Relaxed crystal structures

CeFe2AsN (Cmcm), relaxed in r2SCAN:
{"group": "Cmcm", "cell": {"a": 3.567, "b": 11.209, "c": 7.261}, "sites": [["Ce", "4c", 0, 0.467, 0.25], ["Fe", "8f", 0, 0.1681, 0.0503], ["As", "4c", 0, 0.7376, 0.25], ["N", "4a", 0, 0, 0]]}

VAs (Pnma), no spin, relaxed in r2SCAN:
{"group": "Pnma", "cell": {"a": 5.832, "b": 3.356, "c": 6.194}, "sites": [["V", "4c", 0.005, 0.25, 0.1815], ["As", "4c", 0.1944, 0.25, 0.5768]]}

Ta3CAs (Cmcm), relaxed in r2SCAN:
{"group": "Cmcm", "cell": {"a": 3.331, "b": 10.821, "c": 8.136}, "sites": [["Ta", "4c", 0, 0.948, 0.25], ["Ta", "8f", 0, 0.6294, 0.4433], ["As", "4c", 0, 0.2605, 0.25], ["C", "4a", 0, 0, 0]]}

Ta2VCAs (Cmcm), relaxed in r2SCAN:
{"group": "Cmcm", "cell": {"a": 3.25, "b": 10.895, "c": 7.815}, "sites": [["V", "4c", 0, 0.9533, 0.25], ["Ta", "8f", 0, 0.6269, 0.4412], ["As", "4c", 0, 0.2707, 0.25], ["C", "4a", 0, 0, 0]]}

Ta2WCAs (Cmcm), relaxed in r2SCAN:
{"group": "Cmcm", "cell": {"a": 3.222, "b": 11.25, "c": 7.949}, "sites": [["W", "4c", 0, 0.9524, 0.25], ["Ta", "8f", 0, 0.6261, 0.4413], ["As", "4c", 0, 0.2668, 0.25], ["C", "4a", 0, 0, 0]]}

VW2CAs (Cmcm), relaxed in r2SCAN:
{"group": "Cmcm", "cell": {"a": 3.187, "b": 10.664, "c": 7.744}, "sites": [["V", "4c", 0, 0.9541, 0.25], ["W", "8f", 0, 0.6256, 0.4449], ["As", "4c", 0, 0.2653, 0.25], ["C", "4a", 0, 0, 0]]}

TiTa2CAs (Cmcm), relaxed in r2SCAN:
{"group": "Cmcm", "cell": {"a": 3.311, "b": 10.643, "c": 8.076}, "sites": [["Ti", "4c", 0, 0.9469, 0.25], ["Ta", "8f", 0, 0.6309, 0.4419], ["As", "4c", 0, 0.2641, 0.25], ["C", "4a", 0, 0, 0]]}

Ta2FeCAs (Cmcm), relaxed in r2SCAN:
{"group": "Cmcm", "cell": {"a": 3.226, "b": 11.127, "c": 7.661}, "sites": [["Fe", "4c", 0, 0.9638, 0.25], ["Ta", "8f", 0, 0.6259, 0.4445], ["As", "4c", 0, 0.2687, 0.25], ["C", "4a", 0, 0, 0]]}

Ta2CrCAs (Cmcm), relaxed in r2SCAN:
{"group": "Cmcm", "cell": {"a": 3.237, "b": 11.002, "c": 7.811}, "sites": [["Cr", "4c", 0, 0.9547, 0.25], ["Ta", "8f", 0, 0.6267, 0.4415], ["As", "4c", 0, 0.2691, 0.25], ["C", "4a", 0, 0, 0]]}

TaV2CAs (Cmcm), relaxed in r2SCAN:
{"group": "Cmcm", "cell": {"a": 3.204, "b": 9.89, "c": 8.088}, "sites": [["Ta", "4c", 0, 0.9475, 0.25], ["V", "8f", 0, 0.6324, 0.454], ["As", "4c", 0, 0.2423, 0.25], ["C", "4a", 0, 0, 0]]}

Nb2VCAs (Cmcm), relaxed in r2SCAN:
{"group": "Cmcm", "cell": {"a": 3.272, "b": 10.954, "c": 7.815}, "sites": [["V", "4c", 0, 0.9513, 0.25], ["Nb", "8f", 0, 0.6263, 0.4411], ["As", "4c", 0, 0.2711, 0.25], ["C", "4a", 0, 0, 0]]}

TiTa2AsN (Cmcm), relaxed in PBE:
{"group": "Cmcm", "cell": {"a": 3.332, "b": 10.697, "c": 7.953}, "sites": [["Ti", "4c", 0, 0.9517, 0.25], ["Ta", "8f", 0, 0.6287, 0.4443], ["As", "4c", 0, 0.2632, 0.25], ["N", "4a", 0, 0, 0]]}

Ta2VCAs (Cmcm), relaxed in PBE:
{"group": "Cmcm", "cell": {"a": 3.241, "b": 11.01, "c": 7.86}, "sites": [["V", "4c", 0, 0.9532, 0.25], ["Ta", "8f", 0, 0.6264, 0.4419], ["As", "4c", 0, 0.2708, 0.25], ["C", "4a", 0, 0, 0]]}

HfTa2CAs (Cmcm), relaxed in r2SCAN:
{"group": "Cmcm", "cell": {"a": 3.377, "b": 10.536, "c": 8.475}, "sites": [["Hf", "4c", 0, 0.9444, 0.25], ["Ta", "8f", 0, 0.6328, 0.4451], ["As", "4c", 0, 0.2514, 0.25], ["C", "4a", 0, 0, 0]]}
